Relaxed point defects in AlSiNC (P3m1)

Each is one defect in a periodic cell, named by the atoms that it adds and removes. Nearby atoms may have rearranged, and its site needn't be the most stable one. Unless it was free, the lattice is the bulk crystal's, which may come from another functional.

Si in place of one N atom (Al16C16N15Si17, charge -3), loosely relaxed in r2SCAN:
64
Lattice="7.7927 -2.6995 5.0559 7.7927 -2.6995 -5.0559 1.5585 8.0984 5.0559" pbc="T T T"
Si 7.782 -0.803 -2.608
N 11.065 -2.664 -1.879
N 6.188 0.035 -1.868
N 9.348 0.054 -1.855
Al 14.015 -2.71 0.136
Al 3.183 -0.007 0.123
Al 12.461 -0.047 0.144
Al 4.65 2.682 0.138
Al 10.901 -2.723 0.155
Al 6.247 -0.059 0.151
Al 9.331 0.014 0.223
Al 7.75 2.638 0.158
Al 10.92 2.632 0.176
Al 9.351 5.353 0.236
C 12.468 -3.624 0.743
C 6.177 1.737 0.73
C 7.715 4.448 0.668
C 4.699 -0.956 0.768
C 10.894 -0.918 0.756
C 3.108 1.772 0.774
C 7.794 -0.89 0.866
C 9.327 1.825 0.859
Si 7.471 4.388 2.423
Si 11.235 4.38 2.413
Si 12.445 -3.616 2.488
Si 10.867 -0.956 2.513
Si 4.761 -0.923 2.515
Si 14 -0.923 2.51
Si 3.092 1.793 2.512
Si 6.089 1.78 2.478
Si 12.611 1.79 2.481
Si 4.587 4.479 2.51
Si 7.866 -0.93 2.602
Si 9.287 2.22 2.587
N 11.006 -2.721 3.209
N 15.592 -0.087 3.215
N 6.227 -0.021 3.211
N 12.501 -0.004 3.19
N 4.539 2.671 3.193
N 14.167 2.679 3.201
N 7.261 2.793 3.204
N 11.513 2.849 3.233
N 3.063 5.33 3.229
N 6.064 5.419 3.176
N 9.391 -0.403 3.286
Si 9.357 5.205 3.286
Al 7.76 2.689 5.147
Al 10.936 2.712 5.127
Al 9.366 -0.038 5.155
Al 13.984 2.683 5.166
Al 6.256 5.351 5.201
Al 9.374 5.347 5.556
C 3.201 7.153 5.699
C 7.784 -0.889 5.751
C 6.222 1.767 5.828
C 9.355 1.787 5.764
C 12.45 1.763 5.83
C 4.706 4.441 5.787
C 7.759 4.429 5.927
C 10.983 4.44 5.968
Si 9.34 1.775 7.53
Si 7.821 4.44 7.653
Si 10.935 4.449 7.691
N 9.353 5.298 8.312

Si in place of one N atom (Al16C16N15Si17, charge -2, atomic moments summing to 0.4 μB), relaxed in r2SCAN:
64
Lattice="7.7927 -2.6995 5.0559 7.7927 -2.6995 -5.0559 1.5585 8.0984 5.0559" pbc="T T T"
Al 7.794 -2.697 -4.832
Si 7.793 -0.683 -2.652
N 11.017 -2.723 -1.881
N 6.212 0.108 -1.88
N 9.384 0.107 -1.881
Al 13.999 -2.677 0.127
Al 3.165 0.015 0.13
Al 6.259 -0.012 0.145
Al 12.464 -0.002 0.134
Al 4.672 2.699 0.148
Al 7.78 2.657 0.133
Al 10.914 2.666 0.127
Al 10.909 -2.711 0.154
Al 9.34 0.007 0.154
Al 7.792 -2.699 0.535
C 7.736 4.468 0.647
C 4.702 -0.916 0.735
C 10.905 -0.901 0.735
C 6.214 1.783 0.749
C 12.475 -3.602 0.775
C 3.115 1.799 0.771
C 9.351 1.809 0.775
C 7.803 -0.837 0.883
Si 7.585 4.38 2.408
Si 11.098 4.393 2.403
Si 12.468 -3.584 2.518
Si 4.695 -0.911 2.488
Si 10.906 -0.901 2.487
Si 14.023 -0.884 2.491
Si 3.123 1.804 2.516
Si 6.211 1.781 2.494
Si 9.363 1.794 2.519
Si 12.479 1.79 2.491
Si 4.647 4.491 2.494
Si 7.823 -0.875 2.61
N 10.946 -2.647 3.21
N 6.203 -0.012 3.207
N 9.413 0.006 3.21
N 12.484 0.011 3.184
N 15.588 -0.043 3.209
N 7.706 2.608 3.183
N 10.991 2.629 3.175
N 4.664 2.694 3.185
N 13.99 2.725 3.209
N 3.09 5.381 3.207
N 6.109 5.373 3.184
N 7.817 -2.684 3.251
Si 9.341 5.393 3.328
Al 9.387 0.035 5.186
Al 7.777 2.718 5.206
Al 10.911 2.729 5.2
Al 13.983 2.711 5.189
Al 6.241 5.378 5.206
C 7.799 -0.836 5.7
C 3.175 7.174 5.7
C 6.221 1.809 5.804
C 9.349 1.833 5.791
C 12.443 1.792 5.806
C 4.677 4.485 5.803
C 10.969 4.478 5.939
C 7.739 4.47 5.954
Si 9.35 1.824 7.543
Si 7.756 4.479 7.683
Si 10.945 4.515 7.666

Si in place of one N atom (Al16C16N15Si17, charge -4, atomic moments summing to 0.4 μB), loosely relaxed in r2SCAN:
64
Lattice="7.7927 -2.6995 5.0559 7.7927 -2.6995 -5.0559 1.5585 8.0984 5.0559" pbc="T T T"
Si 7.787 -0.78 -2.586
N 11.083 -2.663 -1.882
N 6.163 0.053 -1.869
N 9.375 0.064 -1.847
Al 10.901 -2.729 0.146
Al 14.018 -2.712 0.137
Al 3.184 -0.009 0.122
Al 12.459 -0.044 0.143
Al 4.652 2.682 0.137
Al 6.25 -0.057 0.15
Al 9.335 0.019 0.246
Al 7.763 2.639 0.15
Al 10.905 2.633 0.174
Al 9.347 5.354 0.244
C 12.469 -3.628 0.738
C 6.183 1.74 0.732
C 7.712 4.448 0.663
C 4.703 -0.959 0.765
C 10.901 -0.929 0.76
C 3.112 1.771 0.775
C 7.791 -0.895 0.872
C 9.326 1.826 0.85
Si 7.497 4.397 2.427
Si 11.213 4.39 2.415
Si 12.449 -3.62 2.487
Si 10.869 -0.981 2.517
Si 4.765 -0.924 2.515
Si 13.99 -0.923 2.504
Si 3.097 1.799 2.514
Si 6.105 1.78 2.481
Si 12.597 1.793 2.481
Si 4.582 4.475 2.505
Si 7.871 -0.946 2.608
Si 9.269 2.332 2.592
N 11.019 -2.737 3.207
N 15.581 -0.094 3.208
N 6.235 -0.026 3.213
N 12.503 0.002 3.191
N 4.546 2.674 3.191
N 14.167 2.675 3.195
N 7.262 2.804 3.209
N 11.512 2.859 3.235
N 3.065 5.324 3.225
N 6.048 5.418 3.172
N 9.398 -0.5 3.301
Si 9.356 5.238 3.289
Al 9.367 -0.042 5.142
Al 7.771 2.682 5.137
Al 10.918 2.709 5.115
Al 13.981 2.679 5.163
Al 6.253 5.347 5.19
Al 9.371 5.345 5.552
C 3.199 7.155 5.69
C 7.785 -0.884 5.767
C 6.222 1.77 5.819
C 9.353 1.779 5.776
C 12.44 1.765 5.821
C 4.7 4.444 5.787
C 7.755 4.423 5.922
C 10.981 4.438 5.972
Si 9.352 1.769 7.54
Si 7.817 4.433 7.649
Si 10.933 4.446 7.697
N 9.339 5.289 8.312

Si in place of one Al atom (Al38C39N39Si40, charge +1), relaxed in r2SCAN:
156
Lattice="10.9097 2.6995 5.0559 6.2341 5.3989 -10.1118 -1.5585 8.0984 10.1118" pbc="T T T"
Si 6.234 5.4 -9.92
Si 6.235 7.195 -7.59
N 6.236 5.399 -6.917
Al 6.237 5.398 -4.877
Al 9.35 5.395 -4.887
Al 7.796 8.098 -4.888
Al 10.92 8.094 -4.889
Al 14.029 8.105 -4.901
C 4.677 4.499 -4.289
C 7.795 4.496 -4.286
C 6.239 7.198 -4.29
C 9.358 7.197 -4.294
C 12.489 7.195 -4.287
Si 9.355 7.196 -2.55
Si 4.676 9.895 -2.551
Si 7.801 9.893 -2.552
Si 10.915 9.894 -2.551
Si 14.029 9.899 -2.551
Si 4.677 4.501 -2.547
Si 7.795 4.497 -2.543
Si 6.237 7.199 -2.547
Si 12.469 7.191 -2.545
Si 15.591 7.202 -2.534
N 4.675 2.698 -1.851
N 3.115 5.401 -1.851
N 6.235 5.4 -1.85
N 4.676 8.102 -1.852
N 7.797 8.1 -1.852
N 10.918 8.095 -1.854
N 14.045 8.088 -1.863
N 9.358 10.795 -1.853
N 12.479 10.793 -1.852
N 9.355 5.398 -1.847
N 12.464 5.397 -1.846
N 6.24 10.798 -1.847
Al 1.563 2.697 0.154
Al 4.674 2.7 0.164
Al 3.109 5.396 0.168
Al 6.231 5.401 0.166
Al 9.35 5.4 0.173
Al 12.465 5.396 0.174
Al 4.673 8.097 0.165
Al 7.79 8.108 0.165
Al 10.911 8.099 0.164
Al 14.03 8.096 0.168
Al 6.227 10.796 0.154
Al 9.354 10.796 0.161
Al 12.47 10.798 0.165
Al 15.591 10.797 0.168
C 6.164 12.637 0.737
C 3.111 1.797 0.765
C 1.547 4.486 0.77
C 4.67 4.499 0.764
C 7.79 4.5 0.766
C 10.907 4.496 0.79
C 3.114 7.198 0.767
C 6.234 7.203 0.764
C 9.348 7.205 0.764
C 12.469 7.198 0.763
C 4.675 9.903 0.765
C 7.786 9.916 0.767
C 10.911 9.899 0.765
C 14.03 9.898 0.761
C 9.331 12.595 0.766
C 12.462 12.599 0.763
C 15.584 12.597 0.765
Si 3.117 1.8 2.505
Si 6.225 1.795 2.505
Si 1.554 4.507 2.512
Si 4.672 4.501 2.505
Si 7.788 4.503 2.505
Si 10.909 4.523 2.528
Si 3.115 7.202 2.509
Si 6.235 7.203 2.505
Si 9.351 7.21 2.505
Si 12.471 7.208 2.505
Si 4.676 9.898 2.505
Si 7.8 9.903 2.509
Si 10.913 9.899 2.506
Si 14.028 9.9 2.504
Si 6.23 12.6 2.521
Si 9.349 12.59 2.508
Si 12.461 12.593 2.505
N 1.544 2.691 3.194
N 4.67 2.694 3.205
N 7.787 2.696 3.211
N 3.113 5.399 3.205
N 6.235 5.4 3.205
N 9.353 5.407 3.211
N 12.466 5.405 3.21
N 1.556 8.105 3.21
N 4.676 8.107 3.204
N 7.795 8.106 3.205
N 10.911 8.103 3.205
N 3.117 10.817 3.194
N 6.236 10.817 3.194
N 9.353 10.799 3.205
N 12.469 10.802 3.205
N 7.776 13.486 3.193
N 10.902 13.493 3.204
N 14.021 13.498 3.21
Al -0.001 5.404 5.23
Al 3.121 5.397 5.221
Al 6.236 5.398 5.22
Al 9.348 5.396 5.211
Al 1.557 8.099 5.229
Al 4.679 8.097 5.222
Al 7.802 8.092 5.224
Al 10.912 8.106 5.22
Al 3.119 10.8 5.225
Al 6.24 10.797 5.226
Al 9.354 10.798 5.223
Al 12.472 10.809 5.223
Al 10.908 13.495 5.22
Al 14.034 13.497 5.21
C 10.911 4.42 5.794
C 1.559 4.5 5.818
C 4.681 4.495 5.819
C 7.8 4.496 5.82
C -0.005 7.204 5.845
C 3.119 7.198 5.819
C 6.24 7.197 5.821
C 9.366 7.186 5.827
C 1.56 9.899 5.821
C 4.679 9.898 5.818
C 7.799 9.892 5.821
C 10.916 9.904 5.824
C 9.352 12.597 5.822
C 12.477 12.616 5.827
C 14.097 15.337 5.793
Si 0.02 7.189 7.583
Si 3.127 7.195 7.56
Si 6.24 7.198 7.563
Si 9.359 7.206 7.569
Si 1.563 9.901 7.561
Si 4.679 9.897 7.561
Si 7.795 9.898 7.564
Si 10.91 9.906 7.566
Si 9.347 12.596 7.565
Si 12.461 12.602 7.569
N 9.37 5.391 8.25
N 1.562 8.095 8.266
N 4.677 8.095 8.26
N 7.799 8.099 8.265
N 10.911 8.107 8.267
N 6.239 10.794 8.265
N 9.351 10.8 8.269
Al 1.556 8.105 10.265
Al 4.666 8.095 10.276
Al 7.791 8.101 10.284
Al 6.234 10.797 10.284
Al 9.349 10.8 10.29
C 4.672 9.896 10.876
C 7.795 9.901 10.901
Si 7.772 9.888 12.639
N 9.35 10.799 13.422

N in place of one C atom (Al39C38N40Si39, charge +1), relaxed in r2SCAN:
156
Lattice="10.9097 2.6995 5.0559 6.2341 5.3989 -10.1118 -1.5585 8.0984 10.1118" pbc="T T T"
Al 6.234 5.407 -9.948
Si 6.235 7.2 -7.551
N 6.233 5.434 -6.934
Al 6.233 5.401 -4.886
Al 9.35 5.398 -4.891
Al 7.786 8.097 -4.887
Al 10.904 8.096 -4.894
Al 14.014 8.091 -4.899
C 4.675 4.501 -4.293
C 7.791 4.498 -4.295
C 6.232 7.198 -4.288
C 9.346 7.198 -4.295
C 12.462 7.196 -4.292
Si 4.674 4.5 -2.55
Si 7.789 4.498 -2.551
Si 9.344 7.2 -2.551
Si 12.46 7.196 -2.55
Si 4.675 9.899 -2.551
Si 7.793 9.898 -2.552
Si 10.909 9.891 -2.554
Si 6.231 7.2 -2.546
Si 15.571 7.201 -2.547
Si 14.021 9.887 -2.548
N 4.669 2.697 -1.852
N 3.11 5.395 -1.852
N 6.232 5.399 -1.851
N 9.346 5.401 -1.857
N 12.467 5.403 -1.854
N 4.672 8.098 -1.852
N 7.79 8.101 -1.852
N 10.907 8.094 -1.853
N 14.025 8.099 -1.853
N 6.232 10.805 -1.853
N 9.354 10.796 -1.858
N 12.478 10.79 -1.859
Al 1.551 2.696 0.163
Al 4.66 2.693 0.161
Al 3.105 5.39 0.163
Al 6.229 5.396 0.167
Al 9.345 5.401 0.16
Al 12.468 5.4 0.161
Al 4.67 8.101 0.166
Al 7.789 8.102 0.167
Al 10.908 8.095 0.166
Al 14.024 8.096 0.168
Al 6.231 10.811 0.162
Al 9.353 10.795 0.159
Al 12.471 10.797 0.161
Al 15.587 10.795 0.169
C 3.086 1.79 0.763
C 1.536 4.478 0.764
C 4.667 4.493 0.761
C 7.791 4.499 0.768
C 10.906 4.501 0.752
C 3.112 7.192 0.761
C 6.23 7.199 0.761
C 9.347 7.199 0.769
C 12.466 7.196 0.771
C 4.674 9.907 0.76
C 7.787 9.906 0.761
C 10.911 9.897 0.759
C 14.028 9.897 0.762
C 6.226 12.625 0.764
C 9.355 12.594 0.761
C 12.471 12.597 0.761
C 15.587 12.595 0.762
Si 3.12 1.786 2.506
Si 6.228 1.793 2.499
Si 1.551 4.512 2.508
Si 4.671 4.493 2.501
Si 7.787 4.491 2.508
Si 10.907 4.502 2.488
Si 3.113 7.203 2.503
Si 6.232 7.2 2.502
Si 9.356 7.206 2.509
Si 12.46 7.204 2.511
Si 4.676 9.905 2.502
Si 7.797 9.9 2.503
Si 10.911 9.904 2.5
Si 14.024 9.901 2.505
Si 6.246 12.6 2.508
Si 9.358 12.593 2.501
Si 12.47 12.601 2.503
N 1.529 2.684 3.178
N 4.663 2.689 3.199
N 7.783 2.695 3.204
N 3.111 5.393 3.199
N 6.234 5.395 3.204
N 9.374 5.386 3.224
N 12.441 5.384 3.225
N 1.557 8.106 3.204
N 4.673 8.103 3.201
N 7.796 8.096 3.205
N 10.909 8.106 3.206
N 3.116 10.81 3.2
N 6.237 10.809 3.199
N 9.354 10.8 3.201
N 12.467 10.803 3.2
N 7.794 13.495 3.201
N 10.908 13.496 3.199
N 14.03 13.507 3.204
Al -0.001 5.403 5.223
Al 3.119 5.396 5.218
Al 6.246 5.391 5.218
Al 9.358 5.396 5.219
Al 1.556 8.101 5.223
Al 4.679 8.096 5.218
Al 7.804 8.089 5.219
Al 10.91 8.112 5.213
Al 3.116 10.8 5.221
Al 6.235 10.796 5.219
Al 9.35 10.8 5.218
Al 12.47 10.806 5.218
Al 10.907 13.496 5.217
Al 14.029 13.514 5.218
C 1.558 4.498 5.816
C 4.683 4.497 5.816
C 7.822 4.491 5.819
C -0.004 7.202 5.826
C 3.118 7.197 5.813
C 6.242 7.192 5.814
C 9.373 7.178 5.821
C 1.556 9.901 5.825
C 4.675 9.897 5.817
C 7.796 9.89 5.817
C 10.911 9.905 5.82
C 9.349 12.598 5.822
C 12.473 12.608 5.817
C 14.034 15.328 5.82
N 10.909 4.5 5.88
Si 0.007 7.203 7.566
Si 3.123 7.194 7.554
Si 6.24 7.195 7.556
Si 9.36 7.212 7.565
Si 1.56 9.891 7.565
Si 4.677 9.895 7.558
Si 7.793 9.898 7.559
Si 10.91 9.909 7.561
Si 9.348 12.597 7.564
Si 12.465 12.603 7.559
N 9.383 5.382 8.232
N 1.565 8.095 8.259
N 4.681 8.092 8.253
N 7.804 8.092 8.255
N 10.912 8.103 8.259
N 6.234 10.795 8.259
N 9.35 10.796 8.258
Al 1.568 8.091 10.266
Al 4.679 8.096 10.269
Al 7.796 8.099 10.275
Al 6.231 10.797 10.277
Al 9.348 10.798 10.273
C 4.665 9.896 10.869
C 7.792 9.899 10.88
Si 7.784 9.902 12.621
N 9.35 10.83 13.336

Al in place of one Si atom (Al40C39N39Si38, charge -1), loosely relaxed in r2SCAN:
156
Lattice="10.9097 2.6995 5.0559 6.2341 5.3989 -10.1118 -1.5585 8.0984 10.1118" pbc="T T T"
Al 6.236 5.406 -9.947
Al 6.236 7.199 -7.58
N 6.236 5.26 -6.892
Al 6.235 5.374 -4.914
Al 9.352 5.4 -4.898
Al 7.818 8.111 -4.913
Al 10.918 8.099 -4.89
Al 14.039 8.103 -4.879
C 4.671 4.497 -4.287
C 7.799 4.498 -4.285
C 6.234 7.2 -4.346
C 9.36 7.196 -4.285
C 12.475 7.198 -4.288
Si 4.674 4.501 -2.55
Si 6.234 7.201 -2.593
Si 10.903 9.907 -2.551
Si 7.796 4.501 -2.548
Si 9.358 7.2 -2.547
Si 12.484 7.206 -2.545
Si 15.614 7.178 -2.545
Si 4.673 9.9 -2.55
Si 7.788 9.903 -2.55
Si 14.022 9.933 -2.545
N 4.676 2.703 -1.852
N 3.117 5.401 -1.852
N 6.236 5.409 -1.865
N 9.358 5.398 -1.85
N 12.472 5.394 -1.851
N 4.681 8.095 -1.864
N 7.788 8.097 -1.866
N 10.912 8.106 -1.852
N 14.033 8.101 -1.85
N 6.232 10.797 -1.853
N 9.343 10.804 -1.851
N 12.436 10.81 -1.853
Al 15.561 10.812 0.142
Al 1.554 2.695 0.165
Al 4.678 2.7 0.167
Al 3.118 5.397 0.165
Al 6.236 5.403 0.155
Al 9.359 5.397 0.17
Al 12.464 5.397 0.17
Al 4.681 8.095 0.156
Al 7.791 8.096 0.154
Al 10.911 8.103 0.161
Al 14.028 8.101 0.155
Al 6.233 10.798 0.165
Al 9.347 10.8 0.166
Al 12.462 10.798 0.163
C 3.128 1.804 0.768
C 1.567 4.504 0.767
C 4.683 4.503 0.763
C 7.792 4.502 0.754
C 10.911 4.499 0.788
C 3.123 7.2 0.758
C 6.237 7.198 0.762
C 9.351 7.202 0.753
C 12.468 7.202 0.757
C 4.676 9.891 0.762
C 7.792 9.892 0.76
C 10.905 9.9 0.768
C 14.019 9.897 0.771
C 6.237 12.587 0.767
C 9.349 12.598 0.766
C 12.465 12.598 0.765
C 15.581 12.604 0.77
Si 3.125 1.835 2.513
Si 6.244 1.81 2.509
Si 1.591 4.484 2.511
Si 4.691 4.507 2.506
Si 7.8 4.508 2.498
Si 10.911 4.5 2.541
Si 3.125 7.193 2.501
Si 6.239 7.198 2.504
Si 9.348 7.195 2.497
Si 12.471 7.196 2.5
Si 4.678 9.883 2.505
Si 7.788 9.891 2.503
Si 10.906 9.895 2.509
Si 14.024 9.896 2.507
Si 6.209 12.578 2.511
Si 9.34 12.605 2.509
Si 12.466 12.597 2.507
N 4.71 2.711 3.206
N 7.804 2.707 3.203
N 1.683 2.769 3.221
N 3.141 5.418 3.203
N 6.244 5.405 3.204
N 9.333 5.414 3.19
N 12.489 5.414 3.193
N 1.564 8.088 3.202
N 4.68 8.091 3.205
N 7.795 8.096 3.202
N 10.908 8.094 3.202
N 3.113 10.765 3.202
N 6.241 10.768 3.203
N 9.347 10.795 3.204
N 12.464 10.797 3.206
N 7.793 13.499 3.207
N 10.911 13.503 3.204
N 14.023 13.496 3.203
Al -0.003 5.396 5.211
Al 3.115 5.403 5.218
Al 6.235 5.4 5.223
Al 9.36 5.394 5.219
Al 1.556 8.096 5.217
Al 4.673 8.101 5.221
Al 7.794 8.097 5.222
Al 10.91 8.087 5.231
Al 3.113 10.796 5.215
Al 6.236 10.797 5.218
Al 9.352 10.795 5.221
Al 12.467 10.793 5.223
Al 10.913 13.499 5.222
Al 14.026 13.495 5.222
C 10.912 4.498 5.716
C 1.556 4.505 5.825
C 4.671 4.502 5.818
C 7.785 4.503 5.823
C 0 7.195 5.814
C 3.116 7.202 5.824
C 6.229 7.202 5.822
C 9.344 7.203 5.822
C 1.559 9.895 5.815
C 4.675 9.901 5.82
C 7.792 9.899 5.821
C 10.909 9.894 5.821
C 9.353 12.596 5.819
C 12.467 12.591 5.82
C 14.029 15.285 5.823
Si -0.008 7.198 7.556
Si 3.105 7.207 7.565
Si 6.22 7.209 7.565
Si 9.322 7.185 7.566
Si 1.554 9.906 7.557
Si 4.671 9.906 7.562
Si 7.786 9.899 7.563
Si 10.911 9.881 7.565
Si 9.357 12.596 7.561
Si 12.472 12.586 7.563
N 9.231 5.467 8.275
N 1.549 8.104 8.26
N 4.662 8.108 8.262
N 7.77 8.118 8.259
N 10.909 8.093 8.261
N 6.23 10.803 8.26
N 9.35 10.797 8.26
Al 1.549 8.105 10.288
Al 4.671 8.101 10.28
Al 7.788 8.102 10.272
Al 6.234 10.8 10.273
Al 9.351 10.802 10.283
C 4.681 9.9 10.877
C 7.79 9.9 10.872
Si 7.798 9.899 12.615
N 9.352 10.773 13.304

C in place of one N atom (Al39C40N38Si39, charge -1), loosely relaxed in r2SCAN:
156
Lattice="10.9097 2.6995 5.0559 6.2341 5.3989 -10.1118 -1.5585 8.0984 10.1118" pbc="T T T"
Al 6.234 5.399 -9.934
Si 6.233 7.166 -7.621
C 6.234 5.399 -6.911
Al 6.234 5.4 -4.897
Al 9.35 5.397 -4.895
Al 7.79 8.097 -4.897
Al 10.909 8.099 -4.89
Al 14.02 8.1 -4.895
C 4.669 4.495 -4.271
C 7.799 4.497 -4.271
C 6.235 7.206 -4.271
C 9.349 7.199 -4.292
C 12.464 7.198 -4.291
Si 15.614 7.215 -2.566
Si 4.677 9.893 -2.552
Si 7.793 9.897 -2.55
Si 4.675 4.499 -2.539
Si 7.798 4.501 -2.538
Si 6.235 7.201 -2.539
Si 9.35 7.202 -2.55
Si 12.472 7.208 -2.548
Si 10.908 9.899 -2.545
Si 14.023 9.9 -2.545
N 12.469 5.398 -1.851
N 13.991 8.107 -1.855
N 6.235 10.791 -1.857
N 9.35 10.801 -1.851
N 4.68 2.695 -1.844
N 3.114 5.403 -1.844
N 6.235 5.399 -1.839
N 9.358 5.406 -1.842
N 4.67 8.098 -1.844
N 7.796 8.101 -1.843
N 10.901 8.101 -1.85
N 12.456 10.807 -1.848
Al 1.563 2.705 0.16
Al 4.677 2.698 0.169
Al 3.117 5.401 0.169
Al 6.236 5.398 0.168
Al 9.356 5.399 0.168
Al 12.47 5.398 0.163
Al 4.675 8.099 0.17
Al 7.796 8.097 0.169
Al 10.91 8.1 0.166
Al 14.03 8.096 0.16
Al 6.238 10.791 0.161
Al 9.351 10.799 0.169
Al 12.469 10.798 0.168
Al 15.59 10.796 0.159
C 6.249 12.589 0.734
C 3.119 1.801 0.767
C 1.56 4.503 0.766
C 4.677 4.499 0.768
C 7.796 4.499 0.765
C 10.913 4.497 0.768
C 3.117 7.199 0.77
C 6.236 7.197 0.769
C 9.354 7.197 0.768
C 12.468 7.198 0.763
C 4.677 9.897 0.766
C 7.797 9.894 0.767
C 10.911 9.898 0.768
C 14.028 9.898 0.764
C 9.357 12.598 0.766
C 12.471 12.598 0.766
C 15.587 12.597 0.763
Si 3.122 1.802 2.511
Si 6.239 1.802 2.51
Si 1.564 4.49 2.508
Si 4.678 4.499 2.511
Si 7.795 4.5 2.507
Si 10.914 4.498 2.51
Si 3.119 7.196 2.511
Si 6.237 7.197 2.511
Si 9.351 7.197 2.51
Si 12.471 7.2 2.504
Si 4.677 9.895 2.51
Si 7.785 9.898 2.51
Si 10.907 9.902 2.51
Si 14.028 9.897 2.505
Si 6.206 12.614 2.491
Si 9.349 12.608 2.509
Si 12.472 12.601 2.507
N 1.584 2.726 3.2
N 4.69 2.707 3.206
N 7.793 2.705 3.199
N 3.124 5.403 3.205
N 6.237 5.398 3.205
N 9.35 5.399 3.2
N 12.477 5.402 3.198
N 1.556 8.087 3.206
N 4.679 8.086 3.207
N 7.797 8.09 3.206
N 10.91 8.098 3.205
N 3.107 10.762 3.2
N 6.246 10.763 3.201
N 9.352 10.799 3.207
N 12.47 10.799 3.205
N 7.83 13.506 3.201
N 10.922 13.5 3.204
N 14.032 13.492 3.199
Al 0.002 5.399 5.22
Al 3.12 5.399 5.22
Al 6.235 5.399 5.224
Al 9.347 5.404 5.217
Al 1.56 8.096 5.22
Al 4.677 8.098 5.221
Al 7.792 8.099 5.222
Al 10.908 8.097 5.224
Al 3.118 10.802 5.214
Al 6.235 10.804 5.216
Al 9.351 10.797 5.223
Al 12.467 10.796 5.224
Al 10.911 13.497 5.223
Al 14.024 13.491 5.217
C 1.561 4.5 5.82
C 4.676 4.5 5.825
C 7.791 4.5 5.823
C 10.911 4.516 5.79
C 0.002 7.198 5.824
C 3.119 7.198 5.822
C 6.234 7.199 5.824
C 9.348 7.202 5.822
C 1.56 9.896 5.818
C 4.676 9.899 5.82
C 7.791 9.899 5.821
C 10.909 9.896 5.823
C 9.352 12.597 5.822
C 12.466 12.593 5.821
C 14.011 15.288 5.79
Si 0.002 7.199 7.566
Si 3.117 7.201 7.563
Si 6.232 7.202 7.566
Si 9.344 7.191 7.564
Si 1.565 9.901 7.559
Si 4.677 9.902 7.561
Si 7.789 9.899 7.562
Si 10.911 9.891 7.565
Si 9.354 12.601 7.563
Si 12.478 12.595 7.564
N 9.327 5.425 8.257
N 1.565 8.103 8.255
N 4.675 8.102 8.26
N 7.786 8.107 8.262
N 10.909 8.095 8.262
N 6.234 10.796 8.269
N 9.351 10.797 8.261
Al 1.565 8.099 10.274
Al 4.678 8.098 10.278
Al 7.795 8.099 10.277
Al 6.237 10.796 10.28
Al 9.354 10.797 10.278
C 4.678 9.898 10.88
C 7.796 9.898 10.88
Si 7.796 9.899 12.623
N 9.355 10.797 13.312
